Relaxed point defects in LiZn6Al17Te32 (P1)

Each is one defect in a periodic cell, named by the atoms that it adds and removes. Nearby atoms may have rearranged, and its site needn't be the most stable one. Unless it was free, the lattice is the bulk crystal's, which may come from another functional.

One interstitial Al atom (Al18LiTe32Zn6, charge +2, atomic moments summing to 0.4 μB), relaxed in r2SCAN:
57
Lattice="0.0006 -0.0022 11.9072 12.1309 -0.0032 0.0006 -0.0032 12.1351 -0.0023" pbc="T T T"
Al 9.074 2.977 0.011
Te 4.554 10.52 1.436
Te 1.465 1.551 1.459
Te 4.499 4.609 1.509
Te 10.533 10.661 1.515
Te 7.629 1.421 1.563
Te 10.488 4.563 1.555
Te 1.541 7.474 1.563
Te 7.651 7.499 1.559
Al 6.119 3.062 2.947
Al 12.078 9.035 2.945
Al 12.049 3.057 3.036
Al 6.056 9.032 3.036
Li 3.038 12.105 2.951
Te 1.548 4.642 4.346
Te 7.631 10.671 4.347
Te 10.521 1.411 4.38
Te 7.659 4.644 4.364
Te 4.46 7.453 4.383
Te 10.502 7.493 4.363
Te 4.554 1.564 4.468
Te 1.466 10.569 4.473
Al 6.044 6.021 5.942
Al 12.1 6.071 5.923
Zn 9.045 9.061 5.95
Al 6.085 12.099 5.946
Zn 9.07 3.019 5.953
Zn 2.924 3.076 5.986
Zn 3.049 9.009 6.007
Al 12.057 12.127 5.974
Te 1.403 1.532 7.524
Te 7.487 1.549 7.52
Te 4.588 4.47 7.512
Te 10.675 4.482 7.493
Te 1.404 7.61 7.535
Te 7.463 7.59 7.518
Te 10.647 10.524 7.511
Te 4.608 10.558 7.499
Al 2.993 6.029 8.894
Al 9.093 6.047 8.889
Al 3.021 12.115 8.898
Al 9.061 12.099 8.887
Te 4.599 1.585 10.292
Te 10.62 1.605 10.293
Te 7.552 4.397 10.316
Te 1.428 4.462 10.314
Te 10.66 7.638 10.303
Te 4.577 7.651 10.286
Te 1.489 10.446 10.307
Te 7.512 10.522 10.31
Zn 6.082 0.013 11.841
Al 3.046 3.058 11.807
Al 6.106 6.065 11.8
Al 9.078 9.069 11.838
Al 12.106 12.087 11.758
Zn 12.073 6.02 11.893
Al 2.974 8.98 11.878

Te in place of one Li atom (Al17Te33Zn6, charge +1), relaxed in r2SCAN:
56
Lattice="0.0006 -0.0022 11.9072 12.1309 -0.0032 0.0006 -0.0032 12.1351 -0.0023" pbc="T T T"
Zn 12.088 6.052 0.002
Zn 6.09 12.108 0.003
Te 0.921 1.525 0.964
Te 10.544 10.648 1.418
Te 7.688 1.464 1.549
Te 4.455 4.51 1.542
Te 7.687 7.43 1.516
Te 1.611 7.491 1.541
Te 4.6 10.518 1.544
Te 10.465 4.67 1.599
Al 11.984 9.014 2.73
Al 12.079 3.026 2.947
Al 6.22 3.086 2.947
Al 6.15 9.015 2.989
Te 2.404 0.723 3.292
Te 1.594 4.591 4.342
Te 7.753 10.658 4.304
Te 10.531 1.44 4.383
Te 7.728 4.696 4.378
Te 4.54 7.438 4.352
Te 10.612 7.544 4.419
Te 1.333 10.494 4.514
Te 4.866 1.718 4.773
Al 0.026 6.044 5.921
Al 12.012 0.058 6.046
Zn 9.095 3.024 5.973
Al 6.091 6.035 5.959
Zn 3.199 8.977 6.004
Zn 9.138 9.124 5.991
Al 6.255 11.97 6.009
Zn 2.918 3.117 6.102
Te 7.549 1.515 7.545
Te 10.712 4.49 7.501
Te 1.454 7.638 7.498
Te 7.53 7.616 7.501
Te 4.672 10.523 7.515
Te 1.47 1.486 7.57
Te 4.623 4.53 7.569
Te 10.675 10.577 7.609
Al 3.046 6.091 8.938
Al 9.137 6.077 8.901
Al 3.039 12.004 8.997
Al 9.154 0.062 9.054
Te 4.63 1.549 10.322
Te 10.684 1.701 10.332
Te 1.467 4.51 10.314
Te 7.518 4.472 10.319
Te 4.669 7.656 10.339
Te 10.709 7.657 10.284
Te 7.54 10.542 10.332
Te 1.49 10.534 10.423
Al 2.979 2.948 11.801
Al 9.138 3.039 11.892
Al 6.053 6.015 11.882
Al 3.025 9.098 11.876
Al 9.132 9.089 11.851

Te in place of one Li atom (Al17Te33Zn6, charge +3), relaxed in r2SCAN:
56
Lattice="0.0006 -0.0022 11.9072 12.1309 -0.0032 0.0006 -0.0032 12.1351 -0.0023" pbc="T T T"
Te 0.062 0.018 0.008
Al 3.104 3.067 0.038
Zn 6.068 0.001 0.083
Al 9.07 3.073 0.139
Zn 0.005 6.063 0.076
Al 6.116 6.093 0.061
Al 3.126 9.03 0.115
Te 7.659 1.468 1.645
Te 4.538 4.648 1.637
Te 1.595 7.532 1.633
Te 7.698 7.528 1.645
Te 4.487 10.662 1.64
Te 10.591 4.583 1.652
Te 10.457 10.617 1.767
Te 1.854 1.573 1.907
Al 6.155 3.082 3.086
Al 6.054 9.099 3.072
Al 0.032 3.098 3.155
Al 0.108 9.073 3.154
Te 4.516 1.526 4.434
Te 7.726 4.695 4.431
Te 7.691 10.684 4.394
Te 10.614 1.457 4.482
Te 1.633 4.696 4.486
Te 4.526 7.496 4.463
Te 10.597 7.517 4.482
Te 1.639 10.732 4.474
Al 6.099 0.026 5.938
Al 0.031 -0.001 6.043
Zn 9.106 3.047 6.005
Al 6.105 6.059 6.019
Zn 3.088 9.097 6.021
Zn 9.112 9.102 6.036
Zn 3.043 3.07 6.065
Al 0.049 6.102 6.064
Te 7.481 1.602 7.537
Te 4.706 10.577 7.534
Te 1.462 1.57 7.611
Te 4.701 4.465 7.598
Te 10.694 4.52 7.592
Te 1.526 7.647 7.632
Te 7.51 7.659 7.583
Te 10.707 10.567 7.601
Al 3.131 0.025 8.913
Al 9.039 12.124 8.883
Al 3.095 6.006 8.973
Al 9.134 6.136 8.962
Te 10.51 1.81 10.186
Te 1.64 10.287 10.196
Te 4.642 1.593 10.403
Te 1.506 4.486 10.43
Te 7.558 4.518 10.41
Te 4.693 7.653 10.367
Te 10.735 7.684 10.388
Te 7.553 10.584 10.409
Al 9.093 9.072 11.883

Te in place of one Li atom (Al17Te33Zn6, charge -1), loosely relaxed in r2SCAN:
56
Lattice="0.0006 -0.0022 11.9072 12.1309 -0.0032 0.0006 -0.0032 12.1351 -0.0023" pbc="T T T"
Al 9.099 3.074 0.033
Zn 12.126 6.049 0.038
Al 6.069 6.059 0.034
Al 3.012 9.093 0.033
Al 9.161 9.067 0.043
Al 2.809 2.781 0.116
Zn 6.053 12.121 0.055
Te 0.455 1.382 0.403
Te 4.52 4.565 1.524
Te 7.682 1.476 1.591
Te 10.543 4.614 1.633
Te 1.611 7.492 1.607
Te 7.678 7.456 1.593
Te 4.547 10.557 1.627
Te 10.538 10.58 1.556
Te 2.507 1.478 2.444
Al 0.159 2.844 2.753
Al 12.084 9.064 2.943
Al 6.169 3.097 3.001
Al 6.109 9.034 3.061
Te 10.675 1.404 4.354
Te 1.553 4.594 4.375
Te 7.738 4.651 4.433
Te 4.531 7.451 4.442
Te 10.603 7.494 4.444
Te 1.554 10.563 4.447
Te 7.73 10.668 4.359
Te 4.741 1.587 4.643
Zn 9.207 2.964 5.944
Zn 2.949 3.084 6.046
Al 6.098 6.016 5.994
Al 0.06 6.056 5.955
Zn 3.062 9.043 6.014
Zn 9.153 9.094 5.982
Al 6.189 12.024 6.01
Al 0.028 12.089 5.966
Te 7.563 1.517 7.523
Te 10.727 4.505 7.519
Te 7.533 7.614 7.53
Te 4.673 10.524 7.536
Te 1.49 1.46 7.574
Te 4.625 4.497 7.578
Te 1.462 7.615 7.573
Te 10.702 10.56 7.574
Al 9.15 6.075 8.921
Al 3.07 6.085 8.988
Al 3.051 11.997 9.027
Al 9.089 12.101 8.988
Te 10.492 1.809 10.14
Te 10.702 7.649 10.335
Te 4.558 1.547 10.42
Te 1.549 4.531 10.406
Te 7.516 4.517 10.358
Te 4.687 7.687 10.389
Te 1.509 10.438 10.379
Te 7.553 10.52 10.422

Te in place of one Li atom (Al17Te33Zn6, charge -3), loosely relaxed in r2SCAN:
56
Lattice="0.0006 -0.0022 11.9072 12.1309 -0.0032 0.0006 -0.0032 12.1351 -0.0023" pbc="T T T"
Zn 5.954 0.055 0.042
Al 9.066 3.062 0.004
Al 9.126 9.067 0.047
Al 6.089 6.001 0.083
Al 3.026 9.033 0.093
Te 0.455 1.19 0.333
Al 2.467 3.024 0.406
Te 10.449 4.658 1.521
Te 7.663 1.453 1.582
Te 4.541 4.593 1.614
Te 1.566 7.416 1.601
Te 7.741 7.393 1.608
Te 10.505 10.505 1.633
Te 4.567 10.514 1.658
Al 0.643 3.286 2.216
Te 2.501 1.169 2.327
Al 6.16 3.066 3.015
Al 6.169 9.005 3.037
Al 12.083 8.992 2.988
Te 10.881 1.616 4.262
Te 7.734 10.667 4.372
Te 7.731 4.607 4.459
Te 1.679 4.653 4.498
Te 10.624 7.417 4.508
Te 4.562 7.487 4.463
Te 1.516 10.53 4.48
Te 4.687 1.549 4.615
Al 12.113 0.035 5.895
Zn 9.297 2.898 5.893
Al 0.148 6.036 6.04
Al 6.1 5.997 5.999
Zn 3.079 9.066 6.048
Zn 9.17 9.088 5.983
Al 6.171 12.046 6.002
Zn 2.968 3.071 6.113
Te 7.559 1.536 7.495
Te 10.7 4.519 7.535
Te 7.517 7.63 7.518
Te 10.696 10.604 7.546
Te 1.484 1.425 7.588
Te 4.673 4.491 7.629
Te 1.493 7.673 7.64
Te 4.676 10.555 7.565
Al 9.114 6.08 8.917
Al 3.071 6.072 8.996
Al 9.048 12.105 8.968
Al 3.063 12.041 9.098
Te 10.451 1.782 10.131
Te 1.472 4.525 10.277
Te 7.469 4.499 10.318
Te 10.649 7.7 10.291
Te 4.693 7.628 10.444
Te 1.574 10.333 10.364
Te 7.517 10.547 10.449
Te 4.41 1.634 10.535
Zn 12.08 6.018 11.847

Te in place of one Li atom (Al17Te33Zn6, charge +2, atomic moments summing to 0.6 μB), relaxed in r2SCAN:
56
Lattice="0.0006 -0.0022 11.9072 12.1309 -0.0032 0.0006 -0.0032 12.1351 -0.0023" pbc="T T T"
Al 3.12 3.074 0.064
Al 9.042 3.058 0.146
Zn 0.007 6.063 0.081
Al 6.116 6.109 0.064
Al 3.109 9.012 0.146
Al 9.148 9.104 0.051
Zn 6.072 12.122 0.094
Te 4.553 4.665 1.641
Te 7.69 7.522 1.645
Te 7.648 1.462 1.672
Te 10.586 4.561 1.651
Te 1.58 7.519 1.664
Te 4.491 10.642 1.657
Te 10.501 10.648 1.697
Te 1.884 1.592 1.908
Al 6.138 3.077 3.101
Al 0.013 9.114 3.079
Al 6.069 9.089 3.086
Al 0.024 3.072 3.153
Te 4.51 1.509 4.447
Te 7.7 10.691 4.391
Te 10.606 1.441 4.496
Te 1.619 4.666 4.497
Te 7.715 4.679 4.451
Te 4.528 7.489 4.474
Te 10.58 7.521 4.471
Te 1.599 10.703 4.468
Al 6.103 0.007 5.933
Zn 9.11 3.037 6.028
Al 0.029 6.116 6.033
Al 6.1 6.052 6.033
Zn 3.07 9.097 6.016
Zn 9.108 9.101 6.033
Al 0.02 12.111 6.048
Zn 3.032 3.037 6.081
Te 7.468 1.579 7.54
Te 4.72 10.555 7.516
Te 1.466 1.528 7.632
Te 4.684 4.459 7.606
Te 10.704 4.542 7.57
Te 1.51 7.631 7.62
Te 7.507 7.653 7.593
Te 10.684 10.567 7.622
Al 3.148 12.107 8.925
Al 9.007 12.109 8.928
Al 3.067 5.997 8.978
Al 9.143 6.132 8.967
Te 10.409 1.869 10.141
Te 1.675 10.277 10.22
Te 4.642 1.575 10.419
Te 1.499 4.463 10.443
Te 7.548 4.532 10.42
Te 4.663 7.643 10.379
Te 10.726 7.674 10.404
Te 7.543 10.542 10.442
Te 0.425 0.41 11.573

Te in place of one Li atom (Al17Te33Zn6, charge -2, atomic moments summing to 0.4 μB), relaxed in r2SCAN:
56
Lattice="0.0006 -0.0022 11.9072 12.1309 -0.0032 0.0006 -0.0032 12.1351 -0.0023" pbc="T T T"
Al 9.048 3.097 0.008
Zn 12.072 6.027 0.039
Al 2.78 2.753 0.116
Al 6.082 6.032 0.051
Al 9.159 9.049 0.056
Al 3.008 9.082 0.065
Zn 6.02 12.112 0.054
Te 0.457 1.319 0.351
Te 4.512 4.554 1.532
Te 7.662 1.468 1.572
Te 10.418 4.648 1.593
Te 7.708 7.409 1.606
Te 1.584 7.465 1.609
Te 10.527 10.561 1.584
Te 4.525 10.57 1.656
Te 2.522 1.394 2.382
Al 0.228 2.951 2.616
Al 6.155 3.08 3
Al 6.132 9.035 3.036
Al 12.087 9.048 2.962
Te 10.733 1.464 4.293
Te 7.727 4.636 4.436
Te 4.537 7.451 4.426
Te 7.731 10.678 4.367
Te 1.582 4.616 4.453
Te 10.643 7.473 4.489
Te 1.551 10.557 4.46
Te 4.722 1.584 4.65
Al 0.028 0 5.935
Zn 9.254 2.964 5.91
Al 6.096 6.021 5.989
Al 0.137 6.071 6.023
Zn 3.083 9.039 6.013
Zn 9.158 9.095 5.975
Al 6.196 12.041 6.015
Zn 2.965 3.11 6.089
Te 7.582 1.533 7.514
Te 10.725 4.522 7.522
Te 7.532 7.625 7.518
Te 4.684 10.526 7.538
Te 10.705 10.581 7.549
Te 1.495 1.454 7.585
Te 4.653 4.516 7.615
Te 1.488 7.676 7.643
Al 9.127 6.067 8.913
Al 3.08 6.097 9.019
Al 3.044 11.979 9.027
Al 9.09 12.103 8.983
Te 10.47 1.811 10.147
Te 7.458 4.507 10.299
Te 10.681 7.647 10.324
Te 4.544 1.535 10.408
Te 1.543 4.535 10.42
Te 4.698 7.685 10.428
Te 1.516 10.404 10.384
Te 7.56 10.522 10.438

Te in place of one Zn atom (Al17LiTe33Zn5, charge +2), relaxed in r2SCAN:
56
Lattice="0.0006 -0.0022 11.9072 12.1309 -0.0032 0.0006 -0.0032 12.1351 -0.0023" pbc="T T T"
Al 9.172 3.014 0.004
Zn 0.028 6.047 -0.001
Al 9.141 9.154 0.011
Te 1.365 1.492 1.346
Te 4.504 10.602 1.399
Te 4.469 4.605 1.546
Te 1.64 7.519 1.523
Te 7.622 7.525 1.544
Te 10.561 10.675 1.508
Te 7.648 1.492 1.559
Te 10.574 4.608 1.597
Al 12.061 9.068 2.804
Li 2.918 0.04 2.921
Al 5.986 9.08 2.93
Al 0.063 3.022 2.978
Al 6.116 3.077 2.959
Te 7.491 10.918 4.107
Te 10.67 7.214 4.224
Te 10.582 1.444 4.401
Te 1.637 4.642 4.364
Te 7.679 4.649 4.38
Te 4.478 7.52 4.392
Te 4.535 1.57 4.453
Te 1.405 10.537 4.482
Al 6.015 6.006 5.889
Te 9.163 9.125 5.91
Al 6.024 -0.002 5.965
Al 0.007 0.067 6.006
Zn 9.1 3.002 5.966
Zn 2.979 3.074 6.009
Al 0.07 5.957 6.004
Zn 3.014 9.051 6.013
Te 7.515 1.514 7.493
Te 4.656 4.481 7.543
Te 4.612 10.554 7.497
Te 1.475 1.573 7.565
Te 10.673 4.46 7.553
Te 1.416 7.606 7.56
Te 7.433 7.571 7.615
Te 10.902 10.669 7.849
Al 3.013 6.006 8.92
Al 9.191 6.04 9.019
Al 3.038 12.096 8.976
Al 9.097 0.123 9.086
Te 4.633 1.631 10.298
Te 1.467 4.457 10.337
Te 4.626 7.639 10.285
Te 7.535 10.541 10.337
Te 10.697 1.616 10.41
Te 7.514 4.483 10.372
Te 10.707 7.683 10.353
Te 1.416 10.691 10.404
Zn 6.097 0.055 11.835
Al 2.914 9.122 11.761
Al 3 2.972 11.892
Al 6.042 6.066 11.901

Te in place of one Zn atom (Al17LiTe33Zn5, charge +1, atomic moments summing to 0.6 μB), relaxed in r2SCAN:
56
Lattice="0.0006 -0.0022 11.9072 12.1309 -0.0032 0.0006 -0.0032 12.1351 -0.0023" pbc="T T T"
Al 2.996 2.967 0.002
Zn -0.002 6.043 0.003
Al 9.127 9.121 0.03
Te 1.362 1.483 1.361
Te 4.493 10.572 1.401
Te 7.657 1.527 1.531
Te 1.658 7.501 1.492
Te 4.466 4.598 1.554
Te 10.543 4.596 1.589
Te 7.596 7.506 1.569
Te 10.536 10.614 1.581
Al 12.106 9.012 2.829
Li 2.924 0.023 2.927
Al 0.03 3.011 2.973
Al 6.124 3.074 2.967
Al 5.934 9.035 2.967
Te 7.352 10.955 4.062
Te 10.708 7.223 4.25
Te 10.584 1.426 4.424
Te 1.593 4.624 4.377
Te 7.672 4.632 4.405
Te 4.466 7.46 4.441
Te 4.522 1.58 4.46
Te 1.433 10.529 4.499
Te 9.539 9.567 5.497
Al 0.039 0.076 6.036
Zn 9.098 2.997 5.978
Zn 2.986 3.094 6.011
Al 0.046 5.936 6.043
Al 6.087 6.042 5.985
Zn 3.025 9.024 6.034
Al 5.984 12.121 5.983
Te 7.507 1.49 7.502
Te 4.645 4.477 7.542
Te 7.51 7.649 7.502
Te 4.593 10.552 7.532
Te 1.5 1.593 7.573
Te 10.653 4.444 7.589
Te 1.414 7.582 7.581
Te 10.928 10.668 7.821
Al 3.023 5.993 8.937
Al 9.094 6.109 8.918
Al 3.016 12.092 9.005
Al 9.098 0.084 9.072
Te 4.63 1.615 10.323
Te 7.504 4.506 10.346
Te 4.635 7.638 10.277
Te 10.674 1.577 10.426
Te 1.467 4.452 10.358
Te 10.665 7.656 10.355
Te 7.536 10.524 10.355
Te 1.397 10.662 10.412
Al 2.922 9.105 11.741
Zn 6.108 0.043 11.861
Al 9.146 3.036 11.868
Al 6.034 6.059 11.895

Te in place of one Al atom (Al16LiTe33Zn6, charge +3), loosely relaxed in r2SCAN:
56
Lattice="0.0006 -0.0022 11.9072 12.1309 -0.0032 0.0006 -0.0032 12.1351 -0.0023" pbc="T T T"
Al 9.229 9.059 0.04
Al 9.285 3.11 0.206
Te 1.08 1.688 1.189
Te 4.604 10.55 1.409
Te 4.433 4.578 1.524
Te 7.621 7.495 1.52
Te 7.692 1.492 1.594
Te 1.631 7.509 1.583
Te 10.542 10.599 1.587
Te 10.513 4.861 1.686
Li 2.752 12.068 2.672
Al 6.074 3.04 2.946
Al 12.027 8.995 2.928
Al 6.087 9.077 3.029
Al 12.021 3.222 3.059
Te 4.426 1.493 4.326
Te 7.63 4.652 4.336
Te 7.694 10.728 4.317
Te 10.54 1.468 4.366
Te 1.62 4.658 4.401
Te 4.495 7.497 4.375
Te 10.568 7.466 4.517
Te 1.437 10.551 4.482
Al 5.972 12.046 5.819
Al 0.014 0.097 5.935
Zn 9.102 3.082 5.92
Al 6.063 6.059 5.93
Zn 8.993 9.047 5.932
Zn 2.952 3.013 5.997
Al 0.022 6.011 6.033
Zn 3.08 9.042 6.002
Te 7.287 1.684 7.359
Te 4.669 4.431 7.472
Te 7.485 7.587 7.546
Te 10.709 10.521 7.465
Te 4.642 10.559 7.505
Te 1.441 1.528 7.584
Te 10.678 4.416 7.581
Te 1.489 7.603 7.55
Al 3.099 6.017 8.877
Al 9.142 6.072 8.929
Te 9.169 0.177 8.993
Al 3.013 12.027 8.978
Te 4.594 1.614 10.295
Te 1.455 4.542 10.259
Te 4.699 7.598 10.307
Te 10.724 7.695 10.27
Te 7.65 4.383 10.387
Te 7.498 10.501 10.38
Te 1.472 10.556 10.424
Te 11.192 1.537 11.076
Al 2.982 3.074 11.761
Al 2.985 9.035 11.816
Zn 6.088 0.147 11.897
Al 6.09 5.972 11.874
Zn 0.04 6.124 11.892

Te in place of one Al atom (Al16LiTe33Zn6, charge +1), relaxed in r2SCAN:
56
Lattice="0.0006 -0.0022 11.9072 12.1309 -0.0032 0.0006 -0.0032 12.1351 -0.0023" pbc="T T T"
Zn 0.005 6.062 0.008
Al 9.196 9.099 0.047
Al 9.147 3.039 0.056
Te 1.266 1.587 1.301
Te 4.462 4.61 1.541
Te 4.607 10.544 1.475
Te 10.568 10.644 1.54
Te 7.666 1.477 1.596
Te 10.512 4.658 1.61
Te 1.619 7.49 1.569
Te 7.634 7.518 1.55
Li 2.912 0.068 2.752
Al 12.046 9.03 2.879
Al 6.102 3.074 2.958
Al 12.112 3.078 3.018
Al 6.123 9.104 3.087
Te 7.662 4.687 4.326
Te 10.564 1.441 4.436
Te 4.49 1.545 4.389
Te 1.586 4.648 4.406
Te 10.569 7.444 4.383
Te 4.508 7.512 4.402
Te 1.503 10.58 4.377
Te 7.72 10.748 4.4
Al 6.04 0.005 5.916
Zn 9.05 3.053 5.942
Al 6.077 6.056 5.941
Zn 2.926 3.028 6.014
Al 12.115 6.035 5.979
Zn 3.048 9.084 5.975
Zn 9.174 9.073 5.951
Al 0.017 12.098 5.956
Te 7.148 1.868 7.406
Te 4.597 4.502 7.493
Te 1.437 7.64 7.523
Te 7.525 7.62 7.5
Te 10.983 10.278 7.485
Te 4.631 10.581 7.494
Te 1.442 1.487 7.568
Te 10.668 4.452 7.55
Te 9.155 0.122 8.881
Al 3.022 6.056 8.896
Al 9.129 6.09 8.914
Al 3.023 12.042 9.005
Te 4.602 1.617 10.33
Te 1.46 4.5 10.31
Te 4.656 7.648 10.309
Te 10.696 7.661 10.324
Te 7.552 4.477 10.363
Te 7.465 10.454 10.411
Te 1.484 10.588 10.47
Te 10.82 1.482 10.697
Zn 6.085 0.083 11.899
Al 2.978 3.025 11.87
Al 6.06 6.054 11.898
Al 2.98 9.068 11.857

Te in place of one Al atom (Al16LiTe33Zn6, charge +2, atomic moments summing to 0.6 μB), relaxed in r2SCAN:
56
Lattice="0.0006 -0.0022 11.9072 12.1309 -0.0032 0.0006 -0.0032 12.1351 -0.0023" pbc="T T T"
Zn 0.015 6.093 -0.001
Al 9.208 9.079 0.049
Al 9.228 3.045 0.12
Te 1.18 1.639 1.236
Te 4.606 10.547 1.447
Te 4.444 4.603 1.527
Te 7.624 7.505 1.533
Te 7.672 1.48 1.599
Te 10.511 4.743 1.64
Te 1.629 7.489 1.578
Te 10.553 10.616 1.575
Li 2.822 0.012 2.695
Al 6.081 3.062 2.949
Al 12.042 9.004 2.904
Al 12.08 3.147 3.028
Al 6.105 9.089 3.061
Te 7.635 4.676 4.331
Te 4.45 1.523 4.352
Te 10.555 1.458 4.393
Te 1.599 4.66 4.403
Te 4.501 7.505 4.391
Te 1.474 10.564 4.425
Te 7.712 10.738 4.353
Te 10.564 7.46 4.452
Al 0.02 0.039 5.94
Zn 9.071 3.069 5.919
Al 6.067 6.062 5.943
Zn 9.085 9.072 5.949
Al 6.001 12.093 5.855
Zn 2.937 3.026 6.006
Al 12.127 6.02 6.007
Zn 3.064 9.064 5.992
Te 7.229 1.76 7.363
Te 4.617 4.484 7.489
Te 1.445 7.635 7.533
Te 7.508 7.61 7.527
Te 10.848 10.415 7.489
Te 4.637 10.573 7.499
Te 1.439 1.512 7.577
Te 10.672 4.426 7.565
Al 3.044 6.054 8.892
Al 9.135 6.075 8.917
Te 9.204 0.165 8.987
Al 3.019 12.038 8.991
Te 4.599 1.617 10.313
Te 1.449 4.524 10.283
Te 4.679 7.63 10.307
Te 10.7 7.674 10.301
Te 7.61 4.42 10.373
Te 7.496 10.485 10.389
Te 1.487 10.574 10.453
Te 11.014 1.436 10.909
Al 2.978 3.055 11.813
Al 2.986 9.05 11.844
Zn 6.09 0.112 11.895
Al 6.079 6.008 11.877

Li in place of one Te atom (Al17Li2Te31Zn6, charge +1), relaxed in r2SCAN:
56
Lattice="0.0006 -0.0022 11.9072 12.1309 -0.0032 0.0006 -0.0032 12.1351 -0.0023" pbc="T T T"
Al 9.094 3.007 0.021
Al 6.079 6.102 0.007
Al 2.934 9.027 0.006
Al 9.561 9.054 0.489
Te 1.544 1.588 1.528
Te 4.492 4.615 1.55
Te 4.548 10.523 1.501
Te 7.643 1.465 1.598
Te 10.538 4.571 1.576
Te 1.471 7.513 1.592
Te 7.639 7.472 1.648
Al 11.557 8.98 2.544
Al 6.113 3.062 3.003
Al 12.116 3.058 3.04
Al 6.048 9.03 3.082
Li 2.963 12.055 3.055
Te 1.151 10.455 4.255
Te 7.665 10.679 4.342
Te 10.529 1.436 4.388
Te 1.549 4.661 4.423
Te 10.423 7.441 4.412
Te 4.447 7.453 4.415
Te 4.559 1.536 4.508
Te 7.647 4.611 4.451
Zn 2.867 9.047 5.87
Al 12.032 12.072 5.938
Zn 2.917 3.05 6.041
Zn 9.057 2.966 6.034
Al 6.05 6.052 5.997
Al 12.064 6.078 5.957
Zn 9.052 9.077 5.994
Al 6.085 12.056 5.961
Te 4.533 10.509 7.418
Te 1.402 1.45 7.517
Te 4.604 4.466 7.541
Te 10.634 4.525 7.548
Te 1.394 7.608 7.549
Te 7.477 1.444 7.576
Te 7.45 7.647 7.585
Te 10.645 10.53 7.559
Al 3.015 6.029 8.915
Al 3.017 12.043 8.946
Al 9.102 6.136 8.976
Al 9.12 12.1 9.041
Te 4.655 1.499 10.327
Te 10.61 1.714 10.276
Te 1.506 4.395 10.309
Te 4.609 7.658 10.344
Te 1.475 10.453 10.335
Te 7.503 4.505 10.372
Te 10.725 7.634 10.427
Te 7.876 10.45 10.706
Li 12.126 0.079 11.77
Al 3.094 2.991 11.858
Zn 0.041 5.95 11.881
Zn 6.155 12.076 11.904

Li in place of one Te atom (Al17Li2Te31Zn6, charge +3), relaxed in r2SCAN:
56
Lattice="0.0006 -0.0022 11.9072 12.1309 -0.0032 0.0006 -0.0032 12.1351 -0.0023" pbc="T T T"
Al 9.088 3.02 0.006
Al 5.971 6.086 0.057
Zn 12.034 6.121 0.065
Al 9.1 9.229 0.058
Te 1.297 1.517 1.298
Te 4.54 10.573 1.481
Te 10.557 10.743 1.496
Te 7.624 1.473 1.551
Te 4.407 4.597 1.572
Te 10.443 4.652 1.573
Te 1.567 7.527 1.566
Te 7.619 7.525 1.562
Al 12.022 9.127 2.818
Li 2.92 0.104 2.856
Al 6.094 3.064 2.928
Al 12.104 3.081 2.874
Al 6.06 9.092 3.036
Te 10.62 1.433 4.33
Te 1.647 4.54 4.336
Te 7.684 10.718 4.32
Te 4.578 1.517 4.444
Te 7.666 4.649 4.356
Te 4.479 7.49 4.396
Te 10.588 7.485 4.369
Te 1.464 10.581 4.424
Al 0.523 6.49 5.514
Zn 8.688 2.57 5.577
Al 6.018 6.006 5.94
Zn 9.181 9.184 5.91
Al 6.058 12.02 5.946
Al 12.068 12.094 5.949
Zn 3.054 3.025 6.007
Zn 3.082 9.116 5.979
Te 7.522 7.639 7.384
Te 1.527 1.434 7.455
Te 7.389 1.526 7.535
Te 4.616 4.479 7.549
Te 4.632 10.523 7.545
Te 1.421 7.704 7.583
Te 10.658 10.594 7.558
Li 12 3.062 8.84
Al 3.063 6.091 8.894
Al 9.038 0.017 8.953
Al 3.016 11.992 9.045
Al 8.654 6.516 9.369
Te 4.576 1.6 10.312
Te 4.638 7.679 10.331
Te 10.665 7.754 10.332
Te 7.487 10.524 10.333
Te 10.553 1.494 10.442
Te 7.406 4.481 10.372
Te 1.481 4.619 10.387
Te 1.406 10.555 10.428
Zn 6.062 0.026 11.857
Al 2.971 2.97 11.891
Al 2.941 9.107 11.853

Li in place of one Te atom (Al17Li2Te31Zn6, charge -1), loosely relaxed in r2SCAN:
56
Lattice="0.0006 -0.0022 11.9072 12.1309 -0.0032 0.0006 -0.0032 12.1351 -0.0023" pbc="T T T"
Al 2.933 2.964 0.025
Te 10.547 10.551 1.333
Te 4.556 10.565 1.441
Te 1.26 1.61 1.478
Te 1.571 7.486 1.541
Te 7.622 7.477 1.524
Te 7.687 1.477 1.567
Te 4.444 4.573 1.572
Te 10.489 4.623 1.559
Al 11.991 9.048 2.83
Li 2.932 0.074 2.86
Al 6.14 3.054 2.974
Al 6.098 9.087 2.984
Al 12.057 3.161 3.13
Te 7.664 10.765 4.278
Te 4.48 7.544 4.356
Te 10.555 7.538 4.402
Te 1.38 10.621 4.407
Te 4.53 1.564 4.456
Te 7.656 4.606 4.452
Te 1.388 4.8 4.611
Te 10.474 1.757 4.74
Al 6.07 6.104 5.892
Zn 3.015 9.103 5.949
Zn 9.059 9.145 5.873
Al 6.068 12.082 5.927
Al 12.004 0.037 5.964
Zn 2.932 3.155 5.971
Al 11.853 6.187 6.328
Zn 8.978 3.479 6.717
Te 7.715 7.453 7.432
Te 1.53 1.451 7.494
Te 4.621 4.536 7.484
Te 4.624 10.54 7.481
Te 10.617 10.583 7.526
Te 7.359 1.493 7.573
Te 1.498 7.756 7.596
Al 9.694 5.655 7.916
Li 11.643 3.233 8.444
Al 9.033 0.023 8.95
Al 3.037 6.091 8.88
Al 3.062 12.02 9.053
Te 10.634 7.435 10.099
Te 1.464 4.521 10.314
Te 7.556 4.553 10.292
Te 4.641 7.62 10.344
Te 7.524 10.479 10.312
Te 4.595 1.624 10.36
Te 10.571 1.555 10.374
Te 1.443 10.646 10.488
Al 9.174 8.938 11.747
Al 9.035 3.084 11.836
Al 2.936 9.067 11.831
Zn 6.153 0.028 11.854
Al 6.083 5.961 11.877
Zn 12.024 6.106 11.868
